Relaxed surfaces of Mn (I-43m)

Miller indices refer to the conventional cell with roughly a = 8.9 Å. A slab's termination, or an adsorbate's site, needn't be the most stable one. Unless it was free, the lattice is the bulk crystal's, which may come from another functional.

A (110) slab with H added as an adsorbate (HMn58, net moment 2 μB), relaxed in r2SCAN with the first 29 atoms held:
59
Lattice="7.8744 0 0 -2.6248 7.4241 0 0 0 25.8646" pbc="T T F"
Mn 4.255 3.413 5.275
Mn 1.799 5.149 5.275
Mn 5.548 0.107 5.727
Mn -1.748 5.267 5.727
Mn 1.765 2.496 6.242
Mn 6.625 2.569 6.337
Mn 0.214 7.102 6.337
Mn 0.276 0.39 6.663
Mn 4.194 1.706 7.206
Mn 0.21 4.523 7.206
Mn 3.952 5.59 7.156
Mn 6.197 0.681 8.478
Mn 2.131 0.914 8.52
Mn 0.151 2.314 8.52
Mn 5.544 3.697 8.49
Mn -1.423 6.07 8.478
Mn 1.637 6.46 8.49
Mn 2.602 3.68 8.593
Mn 4.134 5.846 9.64
Mn 4.165 1.567 9.717
Mn 0.089 4.449 9.717
Mn 0.191 0.27 10.326
Mn 6.516 2.517 10.515
Mn 0.201 6.982 10.515
Mn 1.674 2.367 10.841
Mn 4.129 3.672 10.844
Mn 2.086 5.117 10.844
Mn 5.445 0.133 11.032
Mn -1.69 5.178 11.032
Mn 3.565 1.465 12.332
Mn 0.193 3.849 12.332
Mn 7.338 1.402 12.515
Mn 4.306 6.09 12.538
Mn -1.124 7.385 12.515
Mn 5.452 3.277 12.854
Mn 1.272 6.232 12.854
Mn 2.817 3.984 13.028
Mn 5.347 0.745 13.641
Mn -1.08 5.29 13.641
Mn 1.51 2.135 13.71
Mn 4.754 4.637 14.848
Mn 2.787 6.028 14.848
Mn 5.241 7.411 14.8
Mn 3.828 2.375 14.891
Mn 6.899 2.75 14.855
Mn 0.963 4.401 14.891
Mn 0.293 7.421 14.855
Mn 5.444 0.816 16.15
Mn 1.382 1.954 16.194
Mn -1.046 5.404 16.15
Mn 2.928 4.14 16.726
Mn 5.499 3.358 17.008
Mn 1.333 6.304 17.008
Mn 4.411 6.238 17.157
Mn 3.505 1.561 17.663
Mn 0.304 3.825 17.663
Mn 7.075 1.422 18.071
Mn -1.018 7.145 18.071
H 5.062 7.158 18.62

A (110) slab with H added as an adsorbate (HMn58, net moment 3.2 μB), relaxed in r2SCAN with the first 29 atoms held:
59
Lattice="7.8744 0 0 -2.6248 7.4241 0 0 0 25.8646" pbc="T T F"
Mn 4.255 3.413 5.275
Mn 1.799 5.149 5.275
Mn 5.548 0.107 5.727
Mn -1.748 5.267 5.727
Mn 1.765 2.496 6.242
Mn 6.625 2.569 6.337
Mn 0.214 7.102 6.337
Mn 0.276 0.39 6.663
Mn 4.194 1.706 7.206
Mn 0.21 4.523 7.206
Mn 3.952 5.59 7.156
Mn 6.197 0.681 8.478
Mn 2.131 0.914 8.52
Mn 0.151 2.314 8.52
Mn 5.544 3.697 8.49
Mn -1.423 6.07 8.478
Mn 1.637 6.46 8.49
Mn 2.602 3.68 8.593
Mn 4.134 5.846 9.64
Mn 4.165 1.567 9.717
Mn 0.089 4.449 9.717
Mn 0.191 0.27 10.326
Mn 6.516 2.517 10.515
Mn 0.201 6.982 10.515
Mn 1.674 2.367 10.841
Mn 4.129 3.672 10.844
Mn 2.086 5.117 10.844
Mn 5.445 0.133 11.032
Mn -1.69 5.178 11.032
Mn 3.561 1.465 12.334
Mn 0.196 3.847 12.329
Mn 7.333 1.407 12.522
Mn 4.305 6.081 12.528
Mn -1.12 7.385 12.516
Mn 5.45 3.268 12.859
Mn 1.265 6.232 12.851
Mn 2.821 3.986 13.023
Mn 5.328 0.743 13.649
Mn 1.513 2.133 13.706
Mn -1.095 5.276 13.652
Mn 2.795 6.014 14.847
Mn 5.233 7.407 14.778
Mn 3.808 2.387 14.905
Mn 6.884 2.748 14.893
Mn 0.96 4.38 14.868
Mn 4.755 4.617 14.853
Mn 0.298 7.4 14.886
Mn -1.077 5.408 16.139
Mn 5.418 0.802 16.153
Mn 1.346 1.889 16.191
Mn 2.88 4.102 16.783
Mn 5.458 3.386 17.022
Mn 1.369 6.243 17.017
Mn 4.423 6.198 17.096
Mn 3.505 1.535 17.649
Mn 0.307 3.82 17.569
Mn -1.012 7.129 18.041
Mn 7.06 1.46 18.069
H 1.772 4.816 18.125

A (110) slab with S added as an adsorbate (Mn58S, net moment 0.3 μB), relaxed in r2SCAN with the first 29 atoms held:
59
Lattice="7.8744 0 0 -2.6248 7.4241 0 0 0 25.8646" pbc="T T F"
Mn 4.255 3.413 5.275
Mn 1.799 5.149 5.275
Mn 5.548 0.107 5.727
Mn -1.748 5.267 5.727
Mn 1.765 2.496 6.242
Mn 6.625 2.569 6.337
Mn 0.214 7.102 6.337
Mn 0.276 0.39 6.663
Mn 4.194 1.706 7.206
Mn 0.21 4.523 7.206
Mn 3.952 5.59 7.156
Mn 6.197 0.681 8.478
Mn 2.131 0.914 8.52
Mn 0.151 2.314 8.52
Mn 5.544 3.697 8.49
Mn -1.423 6.07 8.478
Mn 1.637 6.46 8.49
Mn 2.602 3.68 8.593
Mn 4.134 5.846 9.64
Mn 4.165 1.567 9.717
Mn 0.089 4.449 9.717
Mn 0.191 0.27 10.326
Mn 6.516 2.517 10.515
Mn 0.201 6.982 10.515
Mn 1.674 2.367 10.841
Mn 4.129 3.672 10.844
Mn 2.086 5.117 10.844
Mn 5.445 0.133 11.032
Mn -1.69 5.178 11.032
Mn 3.566 1.467 12.327
Mn 0.195 3.851 12.327
Mn 7.335 1.408 12.52
Mn 4.305 6.088 12.536
Mn -1.118 7.385 12.52
Mn 5.451 3.278 12.854
Mn 1.273 6.232 12.854
Mn 2.821 3.99 13.04
Mn 5.352 0.735 13.659
Mn 1.514 2.141 13.706
Mn -1.091 5.291 13.659
Mn 4.75 4.638 14.846
Mn 2.79 6.024 14.846
Mn 5.236 7.405 14.775
Mn 3.843 2.366 14.879
Mn 6.891 2.757 14.876
Mn 0.95 4.412 14.879
Mn 0.302 7.416 14.876
Mn 5.478 0.778 16.141
Mn 1.353 1.913 16.147
Mn -1.092 5.425 16.141
Mn 2.909 4.114 16.662
Mn 5.453 3.368 17.017
Mn 1.358 6.264 17.017
Mn 4.381 6.196 17.077
Mn 3.565 1.499 17.603
Mn 0.225 3.861 17.603
Mn 6.991 1.328 18.103
Mn -1.079 7.034 18.103
S 1.374 1.944 18.677

A (110) slab with S added as an adsorbate (Mn58S, net moment 4.4 μB), relaxed in r2SCAN with the first 29 atoms held:
59
Lattice="7.8744 0 0 -2.6248 7.4241 0 0 0 25.8646" pbc="T T F"
Mn 4.255 3.413 5.275
Mn 1.799 5.149 5.275
Mn 5.548 0.107 5.727
Mn -1.748 5.267 5.727
Mn 1.765 2.496 6.242
Mn 6.625 2.569 6.337
Mn 0.214 7.102 6.337
Mn 0.276 0.39 6.663
Mn 4.194 1.706 7.206
Mn 0.21 4.523 7.206
Mn 3.952 5.59 7.156
Mn 6.197 0.681 8.478
Mn 2.131 0.914 8.52
Mn 0.151 2.314 8.52
Mn 5.544 3.697 8.49
Mn -1.423 6.07 8.478
Mn 1.637 6.46 8.49
Mn 2.602 3.68 8.593
Mn 4.134 5.846 9.64
Mn 4.165 1.567 9.717
Mn 0.089 4.449 9.717
Mn 0.191 0.27 10.326
Mn 6.516 2.517 10.515
Mn 0.201 6.982 10.515
Mn 1.674 2.367 10.841
Mn 4.129 3.672 10.844
Mn 2.086 5.117 10.844
Mn 5.445 0.133 11.032
Mn -1.69 5.178 11.032
Mn 3.554 1.458 12.352
Mn 0.19 3.836 12.352
Mn 7.314 1.383 12.489
Mn 4.306 6.09 12.533
Mn -1.134 7.357 12.489
Mn 5.447 3.277 12.872
Mn 1.274 6.228 12.872
Mn 2.868 4.056 13.061
Mn 5.344 0.736 13.674
Mn -1.088 5.284 13.674
Mn 1.52 2.149 13.807
Mn 5.235 7.403 14.756
Mn 6.863 2.801 14.912
Mn 4.765 4.666 14.897
Mn 2.811 6.048 14.897
Mn 0.353 7.405 14.912
Mn 3.879 2.376 14.952
Mn 0.947 4.449 14.952
Mn 5.54 0.846 16.201
Mn -1.049 5.505 16.201
Mn 1.268 1.793 16.42
Mn 2.909 4.114 16.783
Mn 5.48 3.439 17.05
Mn 1.416 6.313 17.05
Mn 4.445 6.286 17.281
Mn 3.569 1.539 17.743
Mn 0.261 3.878 17.743
Mn 6.821 1.546 18.403
Mn -0.816 6.946 18.403
S 4.973 7.033 19.426

A (110) slab (Mn58, net moment 2.3 μB), relaxed in r2SCAN with the first 29 atoms held:
58
Lattice="7.8744 0 0 -2.6248 7.4241 0 0 0 25.8646" pbc="T T F"
Mn 4.255 3.413 5.275
Mn 1.799 5.149 5.275
Mn 5.548 0.107 5.727
Mn -1.748 5.267 5.727
Mn 1.765 2.496 6.242
Mn 6.625 2.569 6.337
Mn 0.214 7.102 6.337
Mn 0.276 0.39 6.663
Mn 4.194 1.706 7.206
Mn 0.21 4.523 7.206
Mn 3.952 5.59 7.156
Mn 6.197 0.681 8.478
Mn 2.131 0.914 8.52
Mn 0.151 2.314 8.52
Mn 5.544 3.697 8.49
Mn -1.423 6.07 8.478
Mn 1.637 6.46 8.49
Mn 2.602 3.68 8.593
Mn 4.134 5.846 9.64
Mn 4.165 1.567 9.717
Mn 0.089 4.449 9.717
Mn 0.191 0.27 10.326
Mn 6.516 2.517 10.515
Mn 0.201 6.982 10.515
Mn 1.674 2.367 10.841
Mn 4.129 3.672 10.844
Mn 2.086 5.117 10.844
Mn 5.445 0.133 11.032
Mn -1.69 5.178 11.032
Mn 3.56 1.466 12.332
Mn 0.196 3.845 12.332
Mn 7.337 1.406 12.519
Mn 4.3 6.081 12.526
Mn -1.12 7.386 12.519
Mn 5.449 3.272 12.85
Mn 1.268 6.228 12.85
Mn 2.817 3.984 13.038
Mn 5.341 0.732 13.651
Mn 1.51 2.136 13.727
Mn -1.09 5.279 13.651
Mn 4.75 4.628 14.848
Mn 2.78 6.021 14.848
Mn 5.229 7.395 14.769
Mn 3.831 2.362 14.886
Mn 6.885 2.748 14.873
Mn 0.95 4.399 14.886
Mn 0.296 7.408 14.873
Mn 5.463 0.8 16.154
Mn 1.325 1.874 16.209
Mn -1.067 5.417 16.154
Mn 2.896 4.095 16.712
Mn 5.458 3.383 17.028
Mn 1.37 6.274 17.028
Mn 4.387 6.204 17.106
Mn 3.498 1.541 17.626
Mn 0.286 3.812 17.626
Mn 7.046 1.424 18.101
Mn -1.006 7.118 18.101

A (110) slab with Cl added as an adsorbate (ClMn58, net moment 5.3 μB), relaxed in r2SCAN with the first 29 atoms held:
59
Lattice="7.8744 0 0 -2.6248 7.4241 0 0 0 25.8646" pbc="T T F"
Mn 4.255 3.413 5.275
Mn 1.799 5.149 5.275
Mn 5.548 0.107 5.727
Mn -1.748 5.267 5.727
Mn 1.765 2.496 6.242
Mn 6.625 2.569 6.337
Mn 0.214 7.102 6.337
Mn 0.276 0.39 6.663
Mn 4.194 1.706 7.206
Mn 0.21 4.523 7.206
Mn 3.952 5.59 7.156
Mn 6.197 0.681 8.478
Mn 2.131 0.914 8.52
Mn 0.151 2.314 8.52
Mn 5.544 3.697 8.49
Mn -1.423 6.07 8.478
Mn 1.637 6.46 8.49
Mn 2.602 3.68 8.593
Mn 4.134 5.846 9.64
Mn 4.165 1.567 9.717
Mn 0.089 4.449 9.717
Mn 0.191 0.27 10.326
Mn 6.516 2.517 10.515
Mn 0.201 6.982 10.515
Mn 1.674 2.367 10.841
Mn 4.129 3.672 10.844
Mn 2.086 5.117 10.844
Mn 5.445 0.133 11.032
Mn -1.69 5.178 11.032
Mn 3.549 1.462 12.353
Mn 0.196 3.833 12.353
Mn 7.318 1.385 12.483
Mn 4.305 6.088 12.54
Mn -1.134 7.361 12.483
Mn 5.443 3.284 12.878
Mn 1.281 6.226 12.878
Mn 2.867 4.055 13.07
Mn 5.351 0.733 13.686
Mn -1.093 5.289 13.686
Mn 1.515 2.142 13.825
Mn 5.237 7.406 14.752
Mn 6.86 2.795 14.915
Mn 4.758 4.662 14.918
Mn 2.81 6.04 14.918
Mn 0.349 7.399 14.915
Mn 3.877 2.378 14.965
Mn 0.95 4.448 14.965
Mn 5.531 0.832 16.227
Mn -1.06 5.492 16.227
Mn 1.258 1.778 16.447
Mn 2.912 4.118 16.804
Mn 5.492 3.404 17.06
Mn 1.378 6.312 17.06
Mn 4.449 6.292 17.248
Mn 3.576 1.544 17.762
Mn 0.264 3.886 17.762
Mn 6.827 1.565 18.419
Mn -0.8 6.959 18.419
Cl 4.947 6.996 19.649

A (110) slab with H added as an adsorbate (HMn58, net moment 4.7 μB), relaxed in r2SCAN with the first 29 atoms held:
59
Lattice="7.8744 0 0 -2.6248 7.4241 0 0 0 25.8646" pbc="T T F"
Mn 4.255 3.413 5.275
Mn 1.799 5.149 5.275
Mn 5.548 0.107 5.727
Mn -1.748 5.267 5.727
Mn 1.765 2.496 6.242
Mn 6.625 2.569 6.337
Mn 0.214 7.102 6.337
Mn 0.276 0.39 6.663
Mn 4.194 1.706 7.206
Mn 0.21 4.523 7.206
Mn 3.952 5.59 7.156
Mn 6.197 0.681 8.478
Mn 2.131 0.914 8.52
Mn 0.151 2.314 8.52
Mn 5.544 3.697 8.49
Mn -1.423 6.07 8.478
Mn 1.637 6.46 8.49
Mn 2.602 3.68 8.593
Mn 4.134 5.846 9.64
Mn 4.165 1.567 9.717
Mn 0.089 4.449 9.717
Mn 0.191 0.27 10.326
Mn 6.516 2.517 10.515
Mn 0.201 6.982 10.515
Mn 1.674 2.367 10.841
Mn 4.129 3.672 10.844
Mn 2.086 5.117 10.844
Mn 5.445 0.133 11.032
Mn -1.69 5.178 11.032
Mn 3.56 1.46 12.349
Mn 0.19 3.843 12.349
Mn 7.309 1.383 12.486
Mn -1.132 7.352 12.486
Mn 4.312 6.098 12.553
Mn 5.451 3.281 12.88
Mn 1.276 6.233 12.88
Mn 2.875 4.065 13.054
Mn 5.338 0.74 13.688
Mn -1.081 5.279 13.688
Mn 1.526 2.158 13.762
Mn 0.006 0.009 14.78
Mn 6.867 2.785 14.925
Mn 4.762 4.667 14.911
Mn 2.813 6.046 14.911
Mn 0.336 7.403 14.925
Mn 3.861 2.403 14.971
Mn 0.978 4.441 14.971
Mn 5.473 0.829 16.209
Mn -1.043 5.436 16.209
Mn 1.36 1.923 16.352
Mn 2.947 4.168 16.829
Mn 5.515 3.386 17.085
Mn 1.353 6.328 17.085
Mn 4.448 6.29 17.197
Mn 3.552 1.566 17.764
Mn 0.293 3.871 17.764
Mn 7.016 1.45 18.243
Mn -0.971 7.098 18.243
H 5.072 7.173 18.71

A (110) slab with H added as an adsorbate (HMn58, net moment 5.7 μB), relaxed in r2SCAN with the first 29 atoms held:
59
Lattice="7.8744 0 0 -2.6248 7.4241 0 0 0 25.8646" pbc="T T F"
Mn 4.255 3.413 5.275
Mn 1.799 5.149 5.275
Mn 5.548 0.107 5.727
Mn -1.748 5.267 5.727
Mn 1.765 2.496 6.242
Mn 6.625 2.569 6.337
Mn 0.214 7.102 6.337
Mn 0.276 0.39 6.663
Mn 4.194 1.706 7.206
Mn 0.21 4.523 7.206
Mn 3.952 5.59 7.156
Mn 6.197 0.681 8.478
Mn 2.131 0.914 8.52
Mn 0.151 2.314 8.52
Mn 5.544 3.697 8.49
Mn -1.423 6.07 8.478
Mn 1.637 6.46 8.49
Mn 2.602 3.68 8.593
Mn 4.134 5.846 9.64
Mn 4.165 1.567 9.717
Mn 0.089 4.449 9.717
Mn 0.191 0.27 10.326
Mn 6.516 2.517 10.515
Mn 0.201 6.982 10.515
Mn 1.674 2.367 10.841
Mn 4.129 3.672 10.844
Mn 2.086 5.117 10.844
Mn 5.445 0.133 11.032
Mn -1.69 5.178 11.032
Mn 3.551 1.457 12.355
Mn 0.195 3.836 12.353
Mn 7.307 1.388 12.493
Mn 4.307 6.086 12.541
Mn -1.128 7.354 12.483
Mn 5.443 3.271 12.883
Mn 1.268 6.231 12.876
Mn 2.872 4.06 13.054
Mn 5.318 0.743 13.692
Mn -1.101 5.272 13.692
Mn 1.524 2.142 13.796
Mn 7.87 0 14.749
Mn 4.76 4.65 14.913
Mn 2.822 6.04 14.902
Mn 3.84 2.414 14.996
Mn 6.849 2.789 14.955
Mn 0.967 4.425 14.952
Mn 0.341 7.385 14.954
Mn 5.449 0.828 16.212
Mn -1.066 5.438 16.198
Mn 1.276 1.807 16.415
Mn 2.901 4.136 16.876
Mn 5.48 3.427 17.101
Mn 1.398 6.273 17.086
Mn 4.462 6.282 17.111
Mn 0.309 3.881 17.7
Mn 3.559 1.546 17.764
H 1.798 4.868 18.215
Mn -0.945 7.072 18.225
Mn 6.989 1.519 18.263

A (110) slab (Mn58, net moment 5.1 μB), relaxed in r2SCAN with the first 29 atoms held:
58
Lattice="7.8744 0 0 -2.6248 7.4241 0 0 0 25.8646" pbc="T T F"
Mn 4.255 3.413 5.275
Mn 1.799 5.149 5.275
Mn 5.548 0.107 5.727
Mn -1.748 5.267 5.727
Mn 1.765 2.496 6.242
Mn 6.625 2.569 6.337
Mn 0.214 7.102 6.337
Mn 0.276 0.39 6.663
Mn 4.194 1.706 7.206
Mn 0.21 4.523 7.206
Mn 3.952 5.59 7.156
Mn 6.197 0.681 8.478
Mn 2.131 0.914 8.52
Mn 0.151 2.314 8.52
Mn 5.544 3.697 8.49
Mn -1.423 6.07 8.478
Mn 1.637 6.46 8.49
Mn 2.602 3.68 8.593
Mn 4.134 5.846 9.64
Mn 4.165 1.567 9.717
Mn 0.089 4.449 9.717
Mn 0.191 0.27 10.326
Mn 6.516 2.517 10.515
Mn 0.201 6.982 10.515
Mn 1.674 2.367 10.841
Mn 4.129 3.672 10.844
Mn 2.086 5.117 10.844
Mn 5.445 0.133 11.032
Mn -1.69 5.178 11.032
Mn 3.55 1.457 12.355
Mn 0.19 3.833 12.355
Mn 7.311 1.383 12.488
Mn 4.305 6.088 12.538
Mn -1.133 7.354 12.488
Mn 5.445 3.271 12.875
Mn 1.269 6.224 12.875
Mn 2.869 4.058 13.066
Mn 5.335 0.726 13.688
Mn -1.094 5.272 13.688
Mn 1.516 2.144 13.807
Mn 5.242 7.413 14.751
Mn 6.853 2.784 14.941
Mn 4.762 4.657 14.905
Mn 2.804 6.042 14.905
Mn 0.341 7.389 14.941
Mn 3.865 2.38 14.965
Mn 0.955 4.438 14.965
Mn 5.486 0.823 16.217
Mn -1.052 5.446 16.217
Mn 1.274 1.801 16.42
Mn 2.919 4.128 16.797
Mn 5.481 3.414 17.098
Mn 1.392 6.305 17.098
Mn 4.433 6.27 17.142
Mn 3.55 1.56 17.747
Mn 0.288 3.868 17.747
Mn 6.977 1.474 18.278
Mn -0.935 7.069 18.278

A (110) slab with N added as an adsorbate (Mn58N, net moment 2.7 μB), relaxed in r2SCAN with the first 29 atoms held:
59
Lattice="7.8744 0 0 -2.6248 7.4241 0 0 0 25.8646" pbc="T T F"
Mn 4.255 3.413 5.275
Mn 1.799 5.149 5.275
Mn 5.548 0.107 5.727
Mn -1.748 5.267 5.727
Mn 1.765 2.496 6.242
Mn 6.625 2.569 6.337
Mn 0.214 7.102 6.337
Mn 0.276 0.39 6.663
Mn 4.194 1.706 7.206
Mn 0.21 4.523 7.206
Mn 3.952 5.59 7.156
Mn 6.197 0.681 8.478
Mn 2.131 0.914 8.52
Mn 0.151 2.314 8.52
Mn 5.544 3.697 8.49
Mn -1.423 6.07 8.478
Mn 1.637 6.46 8.49
Mn 2.602 3.68 8.593
Mn 4.134 5.846 9.64
Mn 4.165 1.567 9.717
Mn 0.089 4.449 9.717
Mn 0.191 0.27 10.326
Mn 6.516 2.517 10.515
Mn 0.201 6.982 10.515
Mn 1.674 2.367 10.841
Mn 4.129 3.672 10.844
Mn 2.086 5.117 10.844
Mn 5.445 0.133 11.032
Mn -1.69 5.178 11.032
Mn 3.56 1.464 12.319
Mn 0.193 3.846 12.331
Mn 7.332 1.399 12.53
Mn 4.307 6.082 12.527
Mn -1.123 7.384 12.53
Mn 1.261 6.229 12.844
Mn 5.453 3.277 12.851
Mn 2.814 3.977 13.041
Mn 5.344 0.734 13.637
Mn -1.103 5.294 13.645
Mn 1.508 2.133 13.725
Mn 3.843 2.34 14.845
Mn 4.763 4.624 14.846
Mn 2.782 6.017 14.822
Mn 5.225 7.376 14.823
Mn 6.871 2.741 14.89
Mn 0.912 4.393 14.861
Mn 0.315 7.391 14.886
Mn 5.439 0.787 16.149
Mn 1.343 1.886 16.171
Mn -1.076 5.431 16.206
Mn 2.894 4.067 16.612
Mn 5.425 3.361 17.011
Mn 1.417 6.234 17.038
Mn 4.275 6.16 17.208
Mn 3.49 1.548 17.55
Mn 0.324 3.741 17.701
N -0.139 5.615 17.926
Mn 7.081 1.364 17.984
Mn -0.986 7.271 18.22

A (110) slab with O added as an adsorbate (Mn58O, net moment 4.3 μB), relaxed in r2SCAN with the first 29 atoms held:
59
Lattice="7.8744 0 0 -2.6248 7.4241 0 0 0 25.8646" pbc="T T F"
Mn 4.255 3.413 5.275
Mn 1.799 5.149 5.275
Mn 5.548 0.107 5.727
Mn -1.748 5.267 5.727
Mn 1.765 2.496 6.242
Mn 6.625 2.569 6.337
Mn 0.214 7.102 6.337
Mn 0.276 0.39 6.663
Mn 4.194 1.706 7.206
Mn 0.21 4.523 7.206
Mn 3.952 5.59 7.156
Mn 6.197 0.681 8.478
Mn 2.131 0.914 8.52
Mn 0.151 2.314 8.52
Mn 5.544 3.697 8.49
Mn -1.423 6.07 8.478
Mn 1.637 6.46 8.49
Mn 2.602 3.68 8.593
Mn 4.134 5.846 9.64
Mn 4.165 1.567 9.717
Mn 0.089 4.449 9.717
Mn 0.191 0.27 10.326
Mn 6.516 2.517 10.515
Mn 0.201 6.982 10.515
Mn 1.674 2.367 10.841
Mn 4.129 3.672 10.844
Mn 2.086 5.117 10.844
Mn 5.445 0.133 11.032
Mn -1.69 5.178 11.032
Mn 3.559 1.461 12.349
Mn 0.191 3.843 12.349
Mn 7.312 1.382 12.487
Mn 4.311 6.096 12.546
Mn -1.134 7.355 12.487
Mn 5.451 3.282 12.874
Mn 1.277 6.233 12.874
Mn 2.869 4.058 13.055
Mn 5.342 0.744 13.678
Mn -1.079 5.285 13.678
Mn 1.52 2.15 13.767
Mn 5.249 7.423 14.787
Mn 6.871 2.79 14.916
Mn 4.771 4.665 14.9
Mn 2.808 6.053 14.9
Mn 0.34 7.408 14.916
Mn 3.87 2.384 14.953
Mn 0.957 4.444 14.953
Mn 5.503 0.851 16.208
Mn -1.032 5.472 16.208
Mn 1.355 1.916 16.352
Mn 2.939 4.157 16.788
Mn 5.501 3.42 17.07
Mn 1.391 6.326 17.07
Mn 4.468 6.318 17.275
Mn 3.553 1.562 17.748
Mn 0.288 3.871 17.748
Mn 6.936 1.502 18.326
Mn -0.896 7.04 18.326
O 5.134 7.261 18.799

A (110) slab with N added as an adsorbate (Mn58N, net moment 5.8 μB), relaxed in r2SCAN with the first 29 atoms held:
59
Lattice="7.8744 0 0 -2.6248 7.4241 0 0 0 25.8646" pbc="T T F"
Mn 4.255 3.413 5.275
Mn 1.799 5.149 5.275
Mn 5.548 0.107 5.727
Mn -1.748 5.267 5.727
Mn 1.765 2.496 6.242
Mn 6.625 2.569 6.337
Mn 0.214 7.102 6.337
Mn 0.276 0.39 6.663
Mn 4.194 1.706 7.206
Mn 0.21 4.523 7.206
Mn 3.952 5.59 7.156
Mn 6.197 0.681 8.478
Mn 2.131 0.914 8.52
Mn 0.151 2.314 8.52
Mn 5.544 3.697 8.49
Mn -1.423 6.07 8.478
Mn 1.637 6.46 8.49
Mn 2.602 3.68 8.593
Mn 4.134 5.846 9.64
Mn 4.165 1.567 9.717
Mn 0.089 4.449 9.717
Mn 0.191 0.27 10.326
Mn 6.516 2.517 10.515
Mn 0.201 6.982 10.515
Mn 1.674 2.367 10.841
Mn 4.129 3.672 10.844
Mn 2.086 5.117 10.844
Mn 5.445 0.133 11.032
Mn -1.69 5.178 11.032
Mn 3.551 1.461 12.344
Mn 0.194 3.832 12.35
Mn 7.307 1.378 12.493
Mn 4.312 6.087 12.545
Mn -1.133 7.358 12.49
Mn 5.445 3.278 12.879
Mn 1.262 6.229 12.868
Mn 2.87 4.056 13.064
Mn 5.332 0.73 13.679
Mn -1.109 5.289 13.702
Mn 1.514 2.14 13.811
Mn 5.247 7.398 14.79
Mn 3.879 2.371 14.917
Mn 0.924 4.442 14.944
Mn 4.767 4.654 14.92
Mn 2.808 6.037 14.88
Mn 6.839 2.789 14.956
Mn 0.361 7.378 14.956
Mn 5.465 0.817 16.208
Mn -1.06 5.459 16.303
Mn 1.25 1.812 16.408
Mn 2.906 4.091 16.717
Mn 5.44 3.394 17.086
Mn 1.437 6.266 17.118
Mn 4.329 6.244 17.222
Mn 3.528 1.569 17.659
Mn 0.317 3.763 17.855
N -0.107 5.645 18.014
Mn 6.964 1.422 18.223
Mn -0.978 7.275 18.377
